Relaxed structures from a DFT study of interstitial B at the (211) twin boundary in θ-CuAl2

They can include metastable forms and reference structures, such as a clean host or a free molecule. Learned potentials proposed many of the starting structures, and made any amorphous part.

A slab (Al96BCu48), relaxed in r2SCAN with the first 24 atoms held:
145
Lattice="6.8402 -4.8015 0 1.689 9.603 0 0 0 39.64" pbc="T T F"
Cu 1.571 2.317 17.955
Cu 2.416 7.118 17.955
Al 5.417 0.649 18.338
Al 6.262 5.45 18.338
Al 0.703 0.057 18.611
Al 1.547 4.858 18.611
Al 2.96 -1.743 18.666
Al 3.805 3.059 18.666
Al 6.166 -2.003 18.966
Al 7.01 2.799 18.966
Cu 3.075 0.682 19.226
Cu 3.92 5.484 19.226
Cu 1.445 2.041 20.403
Cu 2.289 6.843 20.403
Al 4.431 -0.789 20.708
Al 5.276 4.013 20.708
Al 5.963 -3.666 20.989
Al 6.808 1.135 20.989
Al 1.511 -0.405 21.178
Al 2.356 4.396 21.178
Al 3.778 1.839 21.382
Al 4.623 6.64 21.382
Cu 6.763 -1.296 21.505
Cu 7.607 3.505 21.505
Al 5.86 -4.061 6.395
Cu 6.396 -1.751 6.457
Cu 7.076 3.046 6.635
Al 3.336 0.943 6.734
B 5.77 4.644 6.701
Al 4.078 5.871 6.705
Al 6.263 0.593 7.042
Al 2.717 8.393 6.988
Al 1.808 3.651 7.058
Al 4.077 -1.591 7.209
Al 4.69 3.002 7.399
Cu 1.038 1.315 7.478
Cu 1.778 6.14 7.486
Cu 2.471 -0.219 8.768
Cu 3.238 4.621 8.806
Al 6.325 -2.067 8.934
Al 5.798 5.298 8.928
Al 7.186 2.706 9.095
Al 4.779 0.596 9.308
Al 2.445 2.246 9.399
Al 3.318 7.04 9.393
Al 0.156 0.07 9.63
Al 0.925 4.88 9.699
Cu 3.966 -1.807 9.794
Cu 4.775 3.101 9.925
Cu 5.414 -3.271 10.983
Cu 6.242 1.576 11.113
Al 2.444 -0.26 11.281
Al 3.26 4.583 11.32
Al 0.911 2.419 11.574
Al 1.763 7.223 11.597
Al 5.407 -0.781 11.65
Al 6.247 4.069 11.695
Al 3.902 1.902 12.008
Al 4.78 6.711 11.986
Cu 0.068 0.097 12.209
Cu 0.898 4.887 12.245
Cu 2.394 3.421 13.402
Cu 3.251 8.228 13.389
Al 5.407 -3.173 13.587
Al 6.255 1.645 13.639
Al 3.91 -0.525 13.902
Al 4.741 4.283 13.947
Al 1.57 1.095 13.992
Al 2.422 5.902 14.007
Al 6.884 -1.04 14.348
Al 7.744 3.781 14.338
Cu 4.762 6.752 14.543
Cu 3.903 1.948 14.552
Cu 5.383 0.504 15.744
Cu 6.24 5.312 15.755
Al 2.405 3.474 15.922
Al 3.257 8.271 15.911
Al 6.882 -3.411 16.194
Al 7.723 1.386 16.192
Al 4.516 -1.819 16.402
Al 5.359 2.984 16.409
Al 3.056 0.775 16.676
Al 3.913 5.585 16.673
Cu 6.893 -0.93 16.895
Cu 7.742 3.869 16.89
Cu 5.307 0.255 22.739
Cu 6.152 5.057 22.737
Al 1.437 2.012 22.947
Al 2.282 6.814 22.947
Al 5.287 -2.231 23.386
Al 2.982 -0.615 23.352
Al 6.134 2.57 23.386
Al 3.827 4.186 23.352
Al 7.615 -0.128 23.688
Al 8.459 4.671 23.689
Cu 3.784 1.712 23.921
Cu 4.628 6.514 23.92
Cu 2.274 3.175 25.079
Cu 3.12 7.977 25.08
Al 5.28 0.173 25.291
Al 6.125 4.975 25.291
Al 6.777 -2.478 25.614
Al 7.623 2.323 25.614
Al 2.28 0.71 25.732
Al 3.125 5.511 25.733
Al 3.783 -1.952 26.026
Al 4.628 2.85 26.025
Cu 7.621 -0.153 26.241
Cu 8.464 4.649 26.241
Cu 5.28 -3.488 27.416
Cu 6.125 1.313 27.416
Al 2.283 3.129 27.643
Al 3.128 7.931 27.643
Al 6.116 -1.157 28.041
Al 3.775 0.473 27.959
Al 6.96 3.644 28.041
Al 4.619 5.274 27.959
Al 0.79 0.985 28.366
Al 1.635 5.786 28.366
Cu 3.779 -1.999 28.565
Cu 4.623 2.803 28.564
Cu 2.297 -0.523 29.791
Cu 3.142 4.278 29.791
Al 5.293 -3.507 29.981
Al 6.137 1.294 29.982
Al 0.778 3.426 30.212
Al 1.623 8.228 30.211
Al 3.149 1.792 30.337
Al 3.993 6.593 30.335
Al 4.648 -0.864 30.667
Al 5.493 3.938 30.666
Cu 0.773 0.965 30.916
Cu 1.617 5.766 30.917
Cu 6.136 -2.359 32.166
Cu 6.981 2.442 32.166
Al 2.434 -0.302 32.392
Al 3.278 4.498 32.392
Al 6.936 -0.044 32.591
Al 7.779 4.758 32.588
Al 4.588 1.7 32.654
Al 5.433 6.501 32.651
Al 1.741 2.348 32.755
Al 2.587 7.15 32.754
Cu 4.657 -0.748 33.156
Cu 5.501 4.053 33.156

A slab (Al96BCu48), relaxed in r2SCAN with the first 24 atoms held:
145
Lattice="6.8402 -4.8015 0 1.689 9.603 0 0 0 39.64" pbc="T T F"
Cu 1.571 2.317 17.955
Cu 2.416 7.118 17.955
Al 5.417 0.649 18.338
Al 6.262 5.45 18.338
Al 0.703 0.057 18.611
Al 1.547 4.858 18.611
Al 2.96 -1.743 18.666
Al 3.805 3.059 18.666
Al 6.166 -2.003 18.966
Al 7.01 2.799 18.966
Cu 3.075 0.682 19.226
Cu 3.92 5.484 19.226
Cu 1.445 2.041 20.403
Cu 2.289 6.843 20.403
Al 4.431 -0.789 20.708
Al 5.276 4.013 20.708
Al 5.963 -3.666 20.989
Al 6.808 1.135 20.989
Al 1.511 -0.405 21.178
Al 2.356 4.396 21.178
Al 3.778 1.839 21.382
Al 4.623 6.64 21.382
Cu 6.763 -1.296 21.505
Cu 7.607 3.505 21.505
Cu 6.27 -1.972 6.479
Cu 7.115 2.829 6.479
Al 3.357 1.128 6.886
Al 4.202 5.929 6.885
Al 6.202 0.478 6.984
Al 7.046 5.279 6.982
Al 1.706 3.536 7.054
Al 2.549 8.338 7.054
Al 4.049 -1.525 7.248
Al 4.894 3.278 7.247
Cu 0.91 1.221 7.473
Cu 1.755 6.023 7.473
Cu 2.388 -0.257 8.722
Cu 3.232 4.545 8.722
Al 6.264 -2.08 8.969
Al 7.109 2.721 8.969
Al 4.763 0.57 9.302
Al 5.608 5.372 9.301
Al 2.394 2.204 9.426
Al 3.239 7.005 9.425
Al 0.067 0.076 9.655
Al 0.911 4.878 9.655
Cu 3.914 -1.745 9.849
Cu 4.759 3.057 9.849
Cu 5.394 -3.217 11.072
Cu 6.239 1.585 11.072
Al 2.407 -0.236 11.27
Al 3.252 4.566 11.27
Al 0.89 2.427 11.593
Al 1.734 7.229 11.592
Al 5.385 -0.745 11.687
Al 6.23 4.056 11.687
Al 3.902 1.906 11.993
Al 4.746 6.707 11.993
Cu 0.052 0.097 12.218
Cu 0.896 4.898 12.218
Cu 2.396 3.428 13.383
Cu 3.24 8.229 13.383
Al 5.397 -3.16 13.616
Al 6.242 1.642 13.616
Al 3.894 -0.514 13.931
Al 4.738 4.287 13.932
Al 1.565 1.104 13.999
Al 2.409 5.906 14
Al 6.887 -1.027 14.345
Al 7.732 3.775 14.345
Cu 3.902 1.957 14.552
Cu 4.747 6.758 14.553
Cu 5.386 0.509 15.749
Cu 6.231 5.311 15.75
Al 2.4 3.473 15.912
Al 3.246 8.276 15.914
Al 6.879 -3.412 16.193
Al 7.722 1.39 16.194
Al 4.513 -1.814 16.405
Al 5.357 2.986 16.405
Al 3.058 0.782 16.673
Al 3.903 5.582 16.673
Cu 6.893 -0.93 16.896
Cu 7.738 3.871 16.896
Cu 5.308 0.257 22.736
Cu 6.151 5.057 22.739
Al 1.432 2.01 22.946
Al 2.283 6.808 22.948
Al 5.285 -2.229 23.378
Al 2.98 -0.619 23.354
Al 6.128 2.57 23.379
Al 3.829 4.188 23.358
Al 7.619 -0.138 23.69
Al 8.457 4.666 23.69
Cu 3.775 1.71 23.914
Cu 4.629 6.515 23.925
Cu 2.276 3.168 25.085
Cu 3.117 7.966 25.089
Al 5.286 0.171 25.275
Al 6.122 4.982 25.291
Al 6.772 -2.475 25.611
Al 7.634 2.313 25.592
Al 2.274 0.706 25.733
Al 3.149 5.498 25.766
Al 3.779 -1.939 26.035
Al 4.625 2.855 26.005
Cu 8.462 4.659 26.233
Cu 7.641 -0.162 26.253
Cu 5.266 -3.473 27.412
Cu 6.127 1.32 27.363
Al 3.12 7.933 27.649
Al 2.274 3.115 27.673
Al 3.772 0.459 27.933
Al 6.082 -1.139 28.013
Al 6.933 3.651 27.977
Al 4.607 5.276 28.029
Al 0.77 0.98 28.378
Al 1.643 5.767 28.382
Cu 4.603 2.79 28.525
Cu 3.756 -1.981 28.584
Cu 2.276 -0.524 29.838
Al 6.163 1.272 29.904
Al 5.297 -3.474 29.961
Cu 3.149 4.218 29.973
Al 0.704 3.467 30.208
Al 1.585 8.248 30.151
Al 3.162 1.729 30.302
Al 3.982 6.615 30.398
Al 5.545 3.921 30.538
Al 4.653 -0.861 30.688
Cu 1.606 5.829 30.89
Cu 0.768 0.952 30.971
B 3.7 3.14 31.887
Cu 6.947 2.474 32.086
Cu 6.156 -2.344 32.154
Al 2.472 -0.25 32.497
Al 7.539 4.814 32.497
Al 4.76 1.46 32.601
Al 7.02 -0.042 32.688
Al 1.768 2.458 32.686
Al 5.382 6.567 32.742
Al 3.003 4.911 32.798
Al 2.461 7.423 32.751
Cu 5.271 4.035 32.963
Cu 4.687 -0.827 33.218

A slab (Al96BCu48), relaxed in r2SCAN with the first 24 atoms held:
145
Lattice="6.8402 -4.8015 0 1.689 9.603 0 0 0 39.64" pbc="T T F"
Cu 1.571 2.317 17.955
Cu 2.416 7.118 17.955
Al 5.417 0.649 18.338
Al 6.262 5.45 18.338
Al 0.703 0.057 18.611
Al 1.547 4.858 18.611
Al 2.96 -1.743 18.666
Al 3.805 3.059 18.666
Al 6.166 -2.003 18.966
Al 7.01 2.799 18.966
Cu 3.075 0.682 19.226
Cu 3.92 5.484 19.226
Cu 1.445 2.041 20.403
Cu 2.289 6.843 20.403
Al 4.431 -0.789 20.708
Al 5.276 4.013 20.708
Al 5.963 -3.666 20.989
Al 6.808 1.135 20.989
Al 1.511 -0.405 21.178
Al 2.356 4.396 21.178
Al 3.778 1.839 21.382
Al 4.623 6.64 21.382
Cu 6.763 -1.296 21.505
Cu 7.607 3.505 21.505
Cu 6.271 -1.971 6.477
Cu 7.116 2.83 6.477
Al 3.36 1.129 6.885
Al 4.202 5.929 6.88
Al 6.202 0.478 6.981
Al 7.047 5.28 6.98
Al 1.707 3.536 7.05
Al 2.551 8.338 7.052
Al 4.05 -1.525 7.247
Al 4.896 3.28 7.244
Cu 0.911 1.221 7.471
Cu 1.755 6.023 7.47
Cu 2.389 -0.256 8.72
Cu 3.233 4.546 8.719
Al 6.266 -2.08 8.968
Al 7.11 2.721 8.967
Al 4.765 0.57 9.301
Al 5.609 5.372 9.298
Al 2.395 2.205 9.424
Al 3.24 7.005 9.423
Al 0.068 0.076 9.654
Al 0.912 4.878 9.653
Cu 3.915 -1.745 9.848
Cu 4.759 3.057 9.847
Cu 5.395 -3.217 11.07
Cu 6.24 1.585 11.07
Al 2.408 -0.235 11.27
Al 3.252 4.567 11.268
Al 0.89 2.427 11.59
Al 1.736 7.229 11.59
Al 5.386 -0.745 11.687
Al 6.231 4.057 11.686
Al 3.903 1.906 11.992
Al 4.747 6.708 11.992
Cu 0.052 0.097 12.217
Cu 0.897 4.898 12.217
Cu 2.396 3.428 13.382
Cu 3.241 8.23 13.383
Al 5.398 -3.16 13.615
Al 6.242 1.641 13.615
Al 3.895 -0.514 13.932
Al 4.739 4.287 13.933
Al 1.564 1.105 13.998
Al 2.41 5.906 13.998
Al 6.888 -1.026 14.344
Al 7.732 3.775 14.344
Cu 3.902 1.957 14.552
Cu 4.748 6.758 14.55
Cu 5.387 0.51 15.75
Cu 6.232 5.311 15.749
Al 2.4 3.474 15.912
Al 3.246 8.275 15.913
Al 6.879 -3.412 16.192
Al 7.725 1.389 16.191
Al 4.513 -1.814 16.405
Al 5.358 2.987 16.406
Al 3.059 0.781 16.674
Al 3.905 5.585 16.673
Cu 6.894 -0.93 16.895
Cu 7.738 3.871 16.896
Cu 5.305 0.255 22.736
Cu 6.15 5.056 22.739
Al 2.276 6.811 22.946
Al 1.438 2.01 22.951
Al 5.286 -2.23 23.381
Al 2.982 -0.616 23.356
Al 6.131 2.57 23.381
Al 3.825 4.183 23.353
Al 7.61 -0.134 23.694
Al 8.461 4.669 23.689
Cu 3.787 1.715 23.921
Cu 4.625 6.509 23.927
Cu 2.279 3.172 25.093
Cu 3.115 7.967 25.088
Al 5.28 0.174 25.29
Al 6.129 4.971 25.288
Al 6.784 -2.493 25.597
Al 7.612 2.316 25.601
Al 2.285 0.699 25.723
Al 3.132 5.506 25.749
Al 3.795 -1.953 26.015
Al 4.625 2.845 26.04
Cu 7.62 -0.157 26.242
Cu 8.472 4.643 26.247
Cu 5.292 -3.5 27.406
Cu 6.125 1.303 27.42
Al 3.143 7.92 27.638
Al 2.26 3.116 27.661
Al 3.777 0.466 27.944
Al 6.143 -1.174 28.033
Al 6.907 3.635 27.978
Al 4.622 5.256 27.979
Al 0.793 0.96 28.415
Al 1.632 5.787 28.385
Cu 3.795 -2.02 28.54
Cu 4.602 2.784 28.572
Cu 2.339 -0.544 29.773
Cu 3.107 4.28 29.795
Al 5.265 -3.562 29.976
Al 6.172 1.316 29.995
Al 1.563 8.209 30.132
Al 0.81 3.37 30.233
Al 3.14 1.799 30.373
Al 4.035 6.588 30.362
Al 4.773 -0.888 30.559
Al 5.428 3.921 30.686
Cu 0.745 0.821 30.971
Cu 1.687 5.837 31.004
Cu 6.136 -2.376 32.033
Cu 6.961 2.474 32.151
Al 2.825 -0.228 32.291
Al 3.12 4.297 32.375
Al 7.078 -0.102 32.604
Al 4.709 1.66 32.684
Al 5.405 6.535 32.707
Al 2.579 7.586 32.674
Al 7.525 4.836 32.819
Al 1.622 2.156 32.997
Cu 4.873 -0.801 33.216
B 1.008 0.13 33.178
Cu 5.333 4.035 33.163
